Relaxed surfaces of Ba2SiGe3 (R32)

Miller indices refer to the conventional cell with roughly a = 9.8 Å, c = 12.0 Å. A slab's termination, or an adsorbate's site, needn't be the most stable one. Unless it was free, the lattice is the bulk crystal's, which may come from another functional.

A (11-23) slab (16 Ba, 24 Ge and 8 Si atoms), relaxed in r2SCAN+rVV10 with the first 22 atoms held:
48
Lattice="6.8586 0 0 -0.0574 15.2848 0 0 0 27.6133" pbc="T T F"
Si 4.734 7.049 11.541
Ge 6.39 8.872 11.721
Ba 5.057 0.802 11.868
Ba 6.744 12.258 11.882
Si 1.952 2.183 12.222
Ge 5.391 4.804 12.334
Ba 1.63 6.162 12.658
Ba 3.315 9.949 12.658
Ge 2.98 13.326 12.83
Ge 1.239 15.2 12.946
Ge 3.649 3.381 13.559
Ge 0.239 9.657 14.055
Si 4.677 13.178 14.618
Ge 6.333 15.002 14.799
Ba 5 6.931 14.945
Ba 6.744 3.103 14.959
Si 1.895 8.312 15.3
Ge 5.333 10.933 15.411
Ba 3.315 0.793 15.735
Ba 1.572 12.291 15.735
Ge 2.98 4.17 15.907
Ge 1.239 6.044 16.024
Ge 0.174 12.446 7.98
Si 5.036 0.944 8.633
Ge 6.681 2.723 8.573
Ba 4.876 10.013 8.731
Ba 6.789 6.132 8.975
Ge 5.335 13.961 9.077
Ba 1.702 15.206 9.225
Si 1.846 11.414 9.312
Ba 3.45 3.755 9.637
Ge 3.208 7.153 9.592
Ge 1.392 9.036 9.788
Ge 3.682 12.579 10.492
Ge 0.282 3.498 10.956
Ge 3.57 9.528 16.642
Ge 0.223 0.466 17.125
Si 4.765 4.106 17.673
Ge 6.505 5.865 18.049
Ba 6.766 9.289 17.967
Ba 5.08 13.121 18.352
Ge 5.214 1.81 18.48
Si 1.737 14.443 18.478
Ba 3.23 6.911 18.645
Ba 1.481 2.985 18.876
Ge 3.139 10.35 19.004
Ge 1.428 12.16 19.013
Ge 3.533 0.386 19.61

A (21-31) slab (16 Ba, 24 Ge and 8 Si atoms), relaxed in r2SCAN+rVV10 with the first 22 atoms held:
48
Lattice="6.8586 0 0 0.1721 15.3866 0 0 0 27.5912" pbc="T T F"
Ge 0.526 12.178 11.535
Ge 5.62 10.327 11.742
Ba 0.057 3.108 11.863
Ba 5.229 6.961 11.877
Ge 3.152 1.709 12.148
Ge 6.677 14.515 12.307
Ba 1.859 9.252 12.634
Ba 3.601 13.12 12.607
Si 2.124 5.849 12.769
Ge 3.821 4.061 12.926
Ge 1.411 0.491 13.577
Si 4.964 9.614 14.014
Ge 0.469 6.038 14.592
Ge 5.563 4.187 14.799
Ba 5.172 0.822 14.934
Ba 0.172 12.355 14.92
Ge 3.267 10.956 15.205
Ge 6.62 8.375 15.364
Ba 1.802 3.113 15.691
Ba 3.544 6.98 15.664
Si 2.239 15.096 15.826
Ge 3.936 13.308 15.983
Si 5.015 6.625 8.062
Ge 0.187 2.927 8.564
Ge 5.273 1.151 8.652
Ba 0.242 9.162 8.762
Ba 5.363 13.131 8.949
Ge 6.682 5.254 9.118
Ge 3.306 7.87 9.131
Ba 3.389 3.977 9.204
Ba 1.682 0.097 9.604
Si 2.032 12.063 9.566
Ge 3.8 10.307 9.809
Ge 1.475 6.608 10.542
Si 4.877 0.391 10.947
Ge 1.535 9.721 16.634
Si 4.916 3.5 17.054
Ge 0.497 15.224 17.665
Ba 5.231 9.994 17.951
Ge 5.513 13.405 18.007
Ba 6.879 6.131 18.294
Ge 6.655 2.26 18.39
Ge 3.328 4.801 18.404
Ba 1.929 12.364 18.602
Ba 3.607 0.93 18.789
Si 2.001 8.898 18.885
Ge 3.665 7.149 18.953
Ge 1.549 3.507 19.597

A (01-12) slab (12 Ba, 18 Ge and 6 Si atoms), relaxed in r2SCAN+rVV10 with the first 14 atoms held:
36
Lattice="6.8586 0 0 0 9.6589 0 0 0 30.409" pbc="T T F"
Ba 3.372 2.393 12.77
Ba 6.801 4.829 12.77
Ge 0.296 1.671 14
Ge 3.038 5.539 14.008
Ba 5.057 8.462 13.976
Ge 1.296 7.278 14.716
Si 1.952 0 14.752
Ge 5.391 2.449 15.693
Si 4.734 4.829 15.657
Ge 3.649 0.71 16.401
Ba 1.63 3.633 16.433
Ge 6.39 6.5 16.409
Ba 6.744 0 17.639
Ba 3.315 7.222 17.639
Ba 6.732 9.534 8.219
Ge 3.229 0.776 9.051
Ba 4.987 3.787 9.084
Ge 0.209 6.415 9.068
Ge 1.447 2.521 9.713
Si 1.887 4.956 9.979
Si 4.792 0.041 10.82
Ge 5.481 7.339 10.884
Ge 6.468 1.696 11.497
Ge 3.719 5.563 11.54
Ba 1.801 8.367 11.468
Ge 0.216 6.479 18.846
Ge 2.98 0.698 18.923
Ba 5.099 3.668 18.934
Ge 1.207 2.434 19.51
Si 1.834 4.811 19.628
Si 4.77 0.024 20.548
Ge 5.24 7.226 20.633
Ge 3.482 5.563 21.24
Ba 1.491 8.268 21.3
Ge 6.493 1.568 21.402
Ba 3.09 2.504 22.17

A (13-41) slab (20 Ba, 30 Ge and 10 Si atoms), relaxed in r2SCAN+rVV10 with the first 21 atoms held:
60
Lattice="9.74 0 0 4.7084 14.5417 0 0 0 27.4387" pbc="T T F"
Ba 4.749 8.909 11.971
Ge 13.222 12.035 12.306
Si 7.7 2.948 12.455
Ge 6.072 1.093 12.555
Ba 8.432 6.894 12.576
Ge 5.935 12.73 12.551
Ge 7.648 10.826 12.706
Ge 3.587 1.696 12.767
Ba 4.789 4.865 13.13
Ge 11.509 13.422 13.62
Ba 10.805 10.099 13.705
Si 11.618 6.782 13.806
Ba 9.7 0.836 14.249
Ge 8.433 3.963 14.584
Si 7.619 9.416 14.733
Ge 10.886 4.657 14.829
Ge 5.991 7.562 14.833
Ba 8.352 13.363 14.854
Ge 2.859 2.754 14.983
Ge 3.506 8.165 15.045
Ba 4.708 11.334 15.408
Ge 9.294 3.674 8.303
Si 2.132 4.493 8.327
Ge 1.568 2.222 8.549
Ba 9.697 6.952 8.5
Ge 2.47 0.051 9.122
Ba 5.924 11.516 9.277
Si 6.797 8.313 9.528
Ba 4.792 2.618 9.621
Ge 6.131 6.063 9.868
Ge 3.618 5.59 10.104
Ge 11.126 9.392 10.124
Si 12.476 11.417 10.081
Ba 8.678 0.415 10.239
Ge 7.772 4.173 10.336
Ge 8.549 9.695 10.479
Ba 9.546 12.877 10.839
Ge 11.627 7.062 11.298
Si 1.947 0.314 11.525
Ba 10.889 3.743 11.631
Ba 6.005 1.939 15.809
Ge 6.696 5.351 15.878
Si 11.487 13.222 16.144
Ba 9.612 7.365 16.586
Ge 8.267 10.462 16.918
Si 2.817 1.431 17.069
Ge 5.914 14.058 17.123
Ge 8.402 0.18 17.225
Ba 3.711 5.196 17.18
Ge 10.848 11.009 17.236
Ge 12.471 9.03 17.381
Ba 9.633 3.047 17.768
Ba 5.901 8.529 18.074
Ge 6.523 11.804 18.24
Si 7.29 5.495 18.265
Ge 6.358 3.429 18.91
Ba 9.175 13.424 18.85
Ge 4.253 2.143 19.003
Ba 13.269 12.166 19.179
Ge 6.934 1.073 19.34

A (21-34) slab (20 Ba, 30 Ge and 10 Si atoms), relaxed in r2SCAN+rVV10 with the first 24 atoms held:
60
Lattice="6.8586 0 0 -0.1148 21.6341 0 0 0 27.4194" pbc="T T F"
Ge 5.333 20.824 11.582
Ba 1.687 0.581 11.71
Ba 5 16.796 11.69
Si 1.895 18.214 11.845
Ba 6.744 13.009 12.248
Ge 0.296 4.238 12.595
Ge 6.39 9.635 12.571
Si 4.734 7.804 12.652
Ge 1.239 16.072 12.884
Ge 2.98 14.201 13.035
Ge 3.591 19.59 12.997
Ba 3.315 10.834 13.345
Ge 5.391 5.695 13.756
Ba 5.057 1.667 13.864
Ba 1.63 7.085 13.884
Si 1.952 3.085 14.019
Ba 6.686 19.514 14.422
Ge 6.333 16.139 14.746
Ge 0.239 10.743 14.769
Si 4.677 14.309 14.826
Ge 1.296 0.943 15.058
Ge 3.649 4.461 15.171
Ge 2.923 20.705 15.209
Ba 3.257 17.338 15.519
Ba 6.718 0.276 8.035
Ge 6.619 18.293 8.144
Ge 0.162 12.667 8.357
Si 4.977 16.523 8.456
Ge 3.117 1.136 8.63
Ge 1.586 3.122 8.863
Ba 3.351 19.43 9.062
Ge 5.328 14.336 9.226
Ba 1.696 15.58 9.196
Ba 4.894 10.326 9.476
Si 1.843 11.828 9.81
Ba 0.119 6.414 10.075
Ge 6.418 3.04 10.308
Ge 0.219 19.371 10.384
Si 4.71 1.248 10.502
Ge 1.38 9.548 10.621
Ge 3.162 7.673 10.77
Ge 3.683 13.146 10.822
Ba 3.521 4.357 11.24
Ge 5.275 12.177 15.907
Ba 1.603 13.511 16.083
Si 1.839 9.69 16.344
Ba 5.172 8.336 16.351
Ba -0.009 4.447 16.517
Ge 0.07 17.319 16.883
Si 4.673 20.903 16.975
Ge 6.583 1.02 17.111
Ge 1.541 7.469 17.113
Ge 3.255 5.657 17.369
Ge 3.583 11.046 17.357
Ba 3.275 2.163 17.538
Ge 5.159 18.782 18.18
Ba 5.302 14.524 18.319
Ba 1.518 19.836 18.324
Si 1.506 16.076 18.449
Ge 3.527 17.053 19.04

A (12-35) slab (24 Ba, 36 Ge and 12 Si atoms), relaxed in r2SCAN+rVV10 with the first 30 atoms held:
72
Lattice="6.8586 0 0 -0.0574 24.6334 0 0 0 27.7599" pbc="T T F"
Si 4.734 6.268 11.719
Si 1.952 1.355 11.787
Ge 2.98 21.802 11.872
Ge 6.39 8.054 12.126
Ge 5.391 3.941 12.225
Ge 1.239 23.647 12.222
Ge 0.239 18.009 12.629
Ba 1.63 5.248 12.716
Ba 6.744 11.394 12.708
Ba 3.315 9.005 13.189
Ba 5 15.193 13.172
Ge 3.649 2.376 13.263
Si 4.677 21.433 13.628
Si 1.895 16.52 13.697
Ge 2.98 12.334 13.782
Ge 6.333 23.219 14.035
Ge 1.239 14.179 14.132
Ge 5.333 19.106 14.135
Ge 0.239 8.541 14.539
Ba 6.744 1.925 14.617
Ba 1.572 20.413 14.626
Ba 5 5.725 15.082
Ba 3.257 24.17 15.099
Ge 3.591 17.541 15.172
Si 4.677 11.964 15.538
Si 1.895 7.051 15.606
Ge 2.98 2.866 15.691
Ge 6.333 13.751 15.945
Ge 1.239 4.711 16.041
Ge 5.333 9.638 16.044
Si 4.938 0.61 8.1
Ge 6.549 2.384 8.259
Ge 5.206 22.984 8.488
Ba 1.578 24.213 8.66
Ge 0.243 12.15 8.833
Ba 6.778 5.709 9.073
Ba 4.909 9.619 9.282
Ge 3.489 21.466 9.417
Ba 3.426 3.324 9.471
Ge 3.214 6.659 9.806
Si 1.851 10.859 10.028
Si 4.982 15.677 9.993
Ge 5.317 13.359 10.113
Ge 1.377 8.465 10.239
Ge 6.627 17.394 10.214
Ba 1.737 14.624 10.498
Ge 0.285 2.818 10.699
Ba 6.729 20.806 10.706
Ba 3.384 18.468 11.189
Ba 5.031 0.014 11.391
Ge 3.664 11.869 11.387
Ba 1.566 10.937 16.414
Ge 0.169 23.693 16.421
Ba 6.771 17.097 16.618
Ge 3.573 8.085 17.091
Ba 3.257 14.767 17.089
Ba 5.115 20.95 17.247
Si 4.76 2.57 17.42
Ge 3.175 18.213 17.564
Si 1.738 22.271 17.649
Ge 1.439 19.931 17.845
Ge 5.23 0.218 17.968
Ge 6.511 4.247 18.027
Ba 6.75 7.615 18.344
Ge 0.093 14.12 18.384
Ba 1.505 1.293 18.505
Ba 3.227 5.213 18.744
Ge 3.53 23.25 18.902
Ba 4.97 11.414 19.135
Si 1.691 12.579 19.274
Ge 3.088 8.558 19.539
Ge 1.374 10.335 19.748

A (11-20) slab (12 Ba, 18 Ge and 6 Si atoms), relaxed in r2SCAN+rVV10 with the first 12 atoms held:
36
Lattice="6.8586 0 0 0.1148 9.7394 0 0 0 29.3273" pbc="T T F"
Ge 0.411 3.639 12.729
Ge 6.562 6.1 12.729
Ge 5.505 1.946 13.508
Ba 3.487 4.87 13.452
Ge 1.468 7.793 13.508
Ba 1.744 1.206 14.692
Ba 5.229 8.533 14.692
Si 4.849 1.983 15.888
Ba 0.057 4.87 15.888
Si 2.124 7.757 15.888
Ge 3.152 3.631 16.598
Ge 3.821 6.108 16.598
Ge 6.674 1.172 8.023
Ge 0.3 8.568 8.023
Ba 3.429 0 8.324
Ge 1.574 2.799 8.621
Ge 5.399 6.94 8.621
Ba 5.198 3.709 9.754
Ba 1.776 6.03 9.754
Si 2.019 2.866 11.025
Si 4.955 6.873 11.025
Ba 0 0 11.175
Ge 3.739 1.257 11.705
Ge 3.235 8.483 11.705
Ge 6.517 1.242 17.594
Ge 0.456 8.498 17.594
Ba 3.429 0 18.191
Ge 1.424 2.909 18.348
Ge 5.549 6.831 18.348
Ba 5.168 3.713 19.651
Ba 1.805 6.026 19.651
Si 1.942 2.752 20.721
Si 5.032 6.987 20.721
Ba 0 0 20.979
Ge 3.62 1.177 21.338
Ge 3.354 8.562 21.338

A (21-31) slab (32 Ba, 48 Ge and 16 Si atoms), relaxed in r2SCAN+rVV10 with the first 40 atoms held:
96
Lattice="13.7172 0 0 0.1721 15.3866 0 0 0 28.0277" pbc="T T F"
Ge 0.469 9.07 11.971
Ge 7.327 9.07 11.971
Ge 5.563 7.219 12.179
Ge 12.421 7.219 12.179
Ba 0 0 12.3
Ba 6.859 0 12.3
Ba 5.172 3.854 12.313
Ba 12.03 3.854 12.313
Ge 3.267 13.988 12.585
Ge 10.126 13.988 12.585
Ge 6.62 11.407 12.744
Ge 13.478 11.407 12.744
Ba 3.544 10.012 13.043
Ba 10.403 10.012 13.043
Ba 1.802 6.145 13.071
Ba 8.66 6.145 13.071
Si 2.067 2.741 13.206
Si 8.926 2.741 13.206
Ge 3.764 0.953 13.362
Ge 10.622 0.953 13.362
Ge 1.525 12.77 14.014
Ge 8.384 12.77 14.014
Si 4.906 6.506 14.45
Si 11.765 6.506 14.45
Ge 0.411 2.931 15.028
Ge 7.27 2.931 15.028
Ge 5.505 1.079 15.236
Ge 12.364 1.079 15.236
Ba 0.115 9.247 15.356
Ba 6.973 9.247 15.356
Ba 5.286 13.101 15.37
Ba 12.145 13.101 15.37
Ge 3.21 7.848 15.642
Ge 10.068 7.848 15.642
Ge 6.562 5.268 15.801
Ge 13.421 5.268 15.801
Ba 1.744 0.005 16.128
Ba 8.603 0.005 16.128
Ba 3.487 3.873 16.1
Ba 10.345 3.873 16.1
Ge 1.805 9.65 7.99
Si 4.969 3.479 8.507
Si 11.777 3.507 8.493
Ge 7.179 15.214 8.985
Ge 0.285 15.257 9.023
Ba 0.152 6.038 9.086
Ge 5.429 13.442 9.096
Ge 12.211 13.505 9.116
Ba 7.061 6.038 9.16
Ba 5.225 10.018 9.195
Ba 12.258 10.066 9.28
Ge 13.494 2.204 9.542
Ge 3.219 4.742 9.496
Ba 3.343 0.86 9.64
Ge 6.644 2.156 9.587
Ge 10.123 4.81 9.575
Ba 10.167 0.897 9.661
Ba 1.817 12.441 9.911
Si 8.823 8.949 10
Ba 8.663 12.36 10.038
Si 2.004 8.797 10.098
Ge 10.624 7.239 10.242
Ge 3.847 7.136 10.28
Ge 1.435 3.515 10.977
Ge 8.285 3.525 10.987
Si 4.968 12.645 11.361
Si 11.858 12.681 11.387
Si 9.032 11.946 16.313
Si 2.155 11.968 16.314
Ge 3.909 10.199 16.407
Ge 10.785 10.176 16.43
Ge 1.48 6.623 17.052
Ge 8.339 6.6 17.091
Si 11.735 0.338 17.485
Si 4.9 0.443 17.517
Ge 7.282 12.091 18.123
Ge 0.419 12.182 18.164
Ba 5.169 6.916 18.367
Ba 12.064 6.865 18.408
Ge 12.321 10.29 18.472
Ge 5.386 10.368 18.507
Ba 0.065 2.816 18.746
Ba 6.849 3.053 18.739
Ge 3.288 1.655 18.847
Ge 10.165 1.668 18.827
Ge 6.76 14.494 18.84
Ge 13.643 14.613 18.836
Ba 8.748 9.246 19.037
Ba 1.895 9.317 19.002
Ba 10.579 13.188 19.245
Ba 3.57 13.384 19.222
Si 1.94 5.77 19.302
Si 8.882 5.762 19.323
Ge 3.538 4.002 19.382
Ge 10.567 4.005 19.391
Ge 8.341 0.408 19.98

A (21-34) slab (20 Ba, 30 Ge and 10 Si atoms), relaxed in r2SCAN+rVV10 with the first 24 atoms held:
60
Lattice="6.8586 0 0 -0.1148 21.6341 0 0 0 26.6904" pbc="T T F"
Ge 1.296 9.568 11.268
Ge 3.038 7.696 11.419
Ge 3.649 13.085 11.381
Ba 3.372 4.329 11.729
Ge 5.333 20.824 12.14
Ba 5 16.796 12.248
Ba 1.687 0.581 12.268
Si 1.895 18.214 12.403
Ba 6.744 13.009 12.807
Ge 6.39 9.635 13.13
Ge 0.296 4.238 13.153
Si 4.734 7.804 13.21
Ge 1.239 16.072 13.442
Ge 2.98 14.201 13.593
Ge 3.591 19.59 13.555
Ba 3.315 10.834 13.903
Ge 5.391 5.695 14.314
Ba 5.057 1.667 14.422
Ba 1.63 7.085 14.442
Si 1.952 3.085 14.577
Ba 6.686 19.514 14.981
Ge 0.239 10.743 15.327
Ge 6.333 16.139 15.304
Si 4.677 14.309 15.384
Ba 5.09 3.941 7.972
Si 1.886 5.286 8.419
Ba 6.856 0.022 8.627
Ge 6.607 18.208 8.732
Ge 1.566 2.958 8.916
Ge 3.358 1.104 9.044
Ge 0.053 12.561 8.993
Si 4.945 16.471 9.019
Ge 3.722 6.635 9.237
Ba 3.4 19.393 9.616
Ba 1.672 15.49 9.724
Ba 4.735 10.171 9.823
Ge 5.28 14.293 9.821
Si 1.826 11.803 10.354
Ba 6.798 6.573 10.713
Ge 6.513 3.079 10.915
Si 4.798 1.283 11.024
Ge 0.235 19.336 10.968
Ge 1.309 0.95 15.618
Ge 3.634 4.48 15.729
Ge 3.049 20.753 15.876
Ba 3.201 17.237 15.959
Ge 5.218 12.158 16.486
Si 1.797 9.579 16.823
Ba 1.336 13.64 16.853
Ba 5.099 8.36 16.954
Ba -0.023 4.461 17.084
Ge 0.15 17.244 17.456
Si 4.9 20.967 17.63
Ge 6.682 1.134 17.714
Ge 1.468 7.418 17.703
Ge 3.392 11.128 17.752
Ge 3.214 5.647 17.944
Ba 3.301 2.189 18.095
Ge 5.041 18.632 18.25
Ba 1.472 19.907 18.728

A (31-42) slab (20 Ba, 30 Ge and 10 Si atoms), relaxed in r2SCAN+rVV10 with the first 24 atoms held:
60
Lattice="6.8586 0 0 0.2295 21.742 0 0 0 27.3633" pbc="T T F"
Ba 5.229 6.031 11.901
Ge 5.62 9.381 12.241
Si 5.021 14.865 12.227
Ge 0.526 11.243 12.296
Ge 3.821 3.012 12.532
Si 2.124 4.804 12.628
Ge 1.64 21.128 12.675
Ba 1.859 8.192 12.973
Ge 6.677 13.449 13.389
Ba 3.601 12.025 13.49
Ba 0.23 17.451 13.509
Ge 3.325 16.026 13.595
Ba 5.401 21.264 14.065
Ge 5.563 2.873 14.405
Si 4.964 8.356 14.39
Ge 0.469 4.735 14.459
Ge 3.993 18.245 14.695
Ge 1.583 14.619 14.839
Si 2.297 20.037 14.792
Ba 1.802 1.684 15.137
Ge 6.62 6.94 15.553
Ba 3.544 5.517 15.653
Ba 0.172 10.943 15.673
Ge 3.267 9.518 15.758
Si 4.966 5.744 8.444
Ge 0.095 4.668 8.904
Ba 3.236 3.169 9.065
Ba 0.164 8.518 9.13
Ge 3.316 7.343 9.19
Ba 5.362 12.533 9.871
Ge 5.378 15.994 10.081
Si 5.111 21.541 10.083
Ge 3.843 9.623 10.316
Si 2.022 11.36 10.321
Ge 0.285 17.783 10.266
Ge 1.563 5.945 10.572
Ba 1.821 14.796 10.859
Ba 3.518 18.743 11.001
Ge 6.806 20.068 11.019
Ge 3.181 0.766 11.448
Ba 0.058 2.174 11.359
Ba 5.183 14.794 16.158
Si 4.915 1.895 16.544
Ge 0.569 19.932 16.644
Ge 5.608 18.107 16.658
Ge 4.014 11.705 16.827
Ge 1.545 8.139 17.043
Si 2.227 13.416 16.957
Ba 1.772 16.823 17.348
Ge 6.666 0.485 17.691
Ba 3.831 20.828 17.882
Ge 3.324 3.011 18.055
Ba 6.89 4.34 18.153
Ba 5.27 8.199 18.359
Ge 0.324 13.52 18.453
Ge 5.641 11.551 18.788
Ge 3.669 5.26 18.944
Ge 1.555 1.548 19.066
Si 2.011 7.02 19.142
Ba 2.051 10.724 19.335

A (12-32) slab (16 Ba, 24 Ge and 8 Si atoms), relaxed in r2SCAN+rVV10 with the first 22 atoms held:
48
Lattice="9.74 0 0 0.0808 11.846 0 0 0 26.1015" pbc="T T F"
Ba 4.991 7.907 10.968
Ge 1.307 1.182 11.086
Si 2.992 5.147 11.215
Ba 8.675 9.902 11.636
Ge 8.594 1.608 11.686
Ba 6.178 3.996 11.661
Ge 8.619 6.349 11.682
Ge 3.021 2.826 12.058
Ge 1.364 6.719 12.203
Ba 4.951 0.033 12.353
Ge 2.092 9.141 12.61
Si 6.991 6.764 13.492
Ba 0.121 3.969 13.764
Ge 6.258 9.09 13.882
Si 7.862 1.21 14.011
Ba 3.805 5.964 14.432
Ba 1.308 0.059 14.457
Ge 3.749 2.412 14.478
Ge 3.805 9.516 14.482
Ge 7.971 10.734 14.854
Ge 6.234 2.782 14.999
Ba 0.162 7.941 15.149
Ba 9.371 0.1 8.27
Si 7.315 2.89 8.252
Ge 6.089 4.931 8.512
Si 7.792 9.099 8.617
Ba 3.952 1.902 8.683
Ge 3.673 10.333 8.791
Ge 3.569 5.26 8.864
Ba 1.402 7.922 8.925
Ge 7.885 6.723 9.07
Ge 6.128 10.686 9.134
Ba 0.253 4.127 9.648
Ge 6.776 1.157 9.932
Si 2.159 10.715 10.648
Ge 7.008 5.178 15.446
Si 2.017 2.864 16.17
Ba 5.253 11.702 16.518
Ge 1.323 5.113 16.897
Si 3.035 9.106 16.883
Ba 6.317 7.95 17.188
Ge 8.644 5.539 17.316
Ge 8.544 10.6 17.306
Ba 8.898 2.107 17.395
Ge 3.024 6.775 17.529
Ge 1.341 10.84 17.558
Ba 4.574 3.912 17.817
Ge 2.492 1.139 17.882

A (11-20) slab (12 Ba, 18 Ge and 6 Si atoms), relaxed in r2SCAN+rVV10 with the first 14 atoms held:
36
Lattice="6.8586 0 0 0.1148 9.7394 0 0 0 30.2883" pbc="T T F"
Ba 5.172 3.663 12.729
Ba 1.802 6.076 12.729
Ba 0 0 13.926
Si 2.067 2.887 13.926
Si 4.906 6.852 13.926
Ge 3.764 1.239 14.636
Ge 3.21 8.501 14.636
Ge 0.411 3.639 15.597
Ge 6.562 6.1 15.597
Ba 3.487 4.87 16.319
Ge 5.505 1.946 16.375
Ge 1.468 7.793 16.375
Ba 1.744 1.206 17.559
Ba 5.229 8.533 17.559
Ba 5.432 8.654 8.173
Si 1.976 7.696 9.003
Ba 0.139 4.713 9.13
Si 4.963 1.973 9.164
Ge 3.225 3.543 9.701
Ge 3.739 6.113 9.67
Ge 6.608 1.203 10.751
Ge 0.474 8.465 10.829
Ba 3.307 0.049 11.397
Ge 5.526 6.808 11.518
Ge 1.439 2.914 11.575
Si 4.832 2.023 18.741
Si 2.115 7.787 18.792
Ba 6.812 4.784 18.854
Ge 3.123 3.683 19.397
Ge 3.841 6.154 19.409
Ge 6.596 1.358 20.392
Ge 0.403 8.493 20.529
Ba 3.59 0.088 21.18
Ge 1.588 2.757 21.255
Ge 5.453 6.846 21.309
Ba 2.015 5.895 22.081

A (11-20) slab (12 Ba, 18 Ge and 6 Si atoms), relaxed in r2SCAN+rVV10 with the first 14 atoms held:
36
Lattice="6.8586 0 0 0.1148 9.7394 0 0 0 30.2883" pbc="T T F"
Ba 5.172 3.663 12.729
Ba 1.802 6.076 12.729
Ba 0 0 13.926
Si 2.067 2.887 13.926
Si 4.906 6.852 13.926
Ge 3.764 1.239 14.636
Ge 3.21 8.501 14.636
Ge 0.411 3.639 15.597
Ge 6.562 6.1 15.597
Ba 3.487 4.87 16.319
Ge 5.505 1.946 16.375
Ge 1.468 7.793 16.375
Ba 1.744 1.206 17.559
Ba 5.229 8.533 17.559
Ba 5.437 8.66 8.181
Si 1.984 7.691 9.02
Si 4.995 1.993 9.13
Ba 0.148 4.706 9.114
Ge 3.231 3.523 9.718
Ge 3.743 6.097 9.671
Ge 6.553 1.2 10.814
Ge 0.478 8.469 10.834
Ba 3.314 0.067 11.394
Ge 5.527 6.811 11.518
Ge 1.441 2.913 11.571
Si 4.847 2.013 18.736
Ba 6.812 4.789 18.847
Si 2.111 7.775 18.787
Ge 3.162 3.672 19.424
Ge 3.846 6.15 19.4
Ge 6.586 1.353 20.433
Ge 0.397 8.506 20.511
Ba 3.558 0.121 21.168
Ge 1.566 2.819 21.223
Ge 5.445 6.868 21.295
Ba 1.997 5.929 22.071

A (32-51) slab (24 Ba, 36 Ge and 12 Si atoms), relaxed in r2SCAN+rVV10 with the first 30 atoms held:
72
Lattice="6.8586 0 0 0.2869 24.8227 0 0 0 27.6544" pbc="T T F"
Ge 0.411 3.244 11.69
Ge 3.21 8.2 11.693
Si 2.182 12.385 11.799
Ge 5.505 1.433 12.124
Ge 6.562 5.659 12.169
Ge 3.878 10.63 12.175
Ba 3.487 4.311 12.638
Si 5.021 16.275 12.571
Ba 5.401 22.933 12.672
Ba 1.744 0.477 13.141
Ba 0.23 19.107 13.133
Ge 1.468 7.168 13.261
Ge 0.526 12.798 13.585
Ge 3.325 17.753 13.588
Si 2.297 21.938 13.694
Ge 5.62 10.986 14.019
Ge 6.677 15.212 14.063
Ge 3.993 20.183 14.07
Si 4.849 1.005 14.466
Ba 3.601 13.864 14.532
Ba 5.229 7.663 14.567
Ba 0.057 3.837 15.027
Ba 1.859 10.03 15.036
Ge 1.583 16.721 15.156
Ge 3.152 2.484 15.483
Ge 0.641 22.351 15.479
Si 2.124 6.669 15.589
Ge 5.735 20.539 15.913
Ge 3.821 4.914 15.965
Ge 6.792 24.765 15.958
Ge 0.29 8.95 8.05
Ge 5.418 7.173 8.292
Ge 6.789 11.255 8.487
Ba 3.557 10.028 8.622
Si 5.126 22.051 8.904
Ba 5.248 3.834 9.024
Ba 0.38 24.688 9.298
Ba 1.748 6.207 9.409
Ge 1.672 12.754 9.437
Si 1.92 2.85 9.764
Ge 3.461 23.505 9.788
Ge 0.342 18.56 9.901
Ge 6.865 20.963 10.117
Ge 3.699 1.148 10.22
Ge 5.419 16.887 10.253
Ba 3.513 19.671 10.434
Si 4.929 6.745 10.659
Ba 5.311 13.439 10.686
Ba 1.842 15.763 11.128
Ba 0.134 9.559 11.378
Ge 1.655 22.432 11.405
Si 4.991 10.563 16.325
Ba 3.729 23.413 16.31
Ba 5.302 17.206 16.601
Ge 1.414 1.443 17.052
Ba 1.977 19.52 17.062
Ba 6.917 13.333 17.171
Ge 0.396 7.042 17.39
Si 2.081 16.046 17.427
Ge 3.405 11.964 17.548
Ge 6.704 9.502 17.849
Ge 3.738 14.375 17.781
Ge 5.398 5.299 17.953
Ba 5.122 1.948 18.287
Si 5.176 20.268 18.265
Ba 3.635 8.283 18.386
Ba 1.815 4.334 18.672
Ge 1.555 10.976 18.868
Ba 0.292 22.959 19.032
Ge 3.519 21.726 19.206
Si 1.95 0.951 19.383
Ge 3.89 24.045 19.627
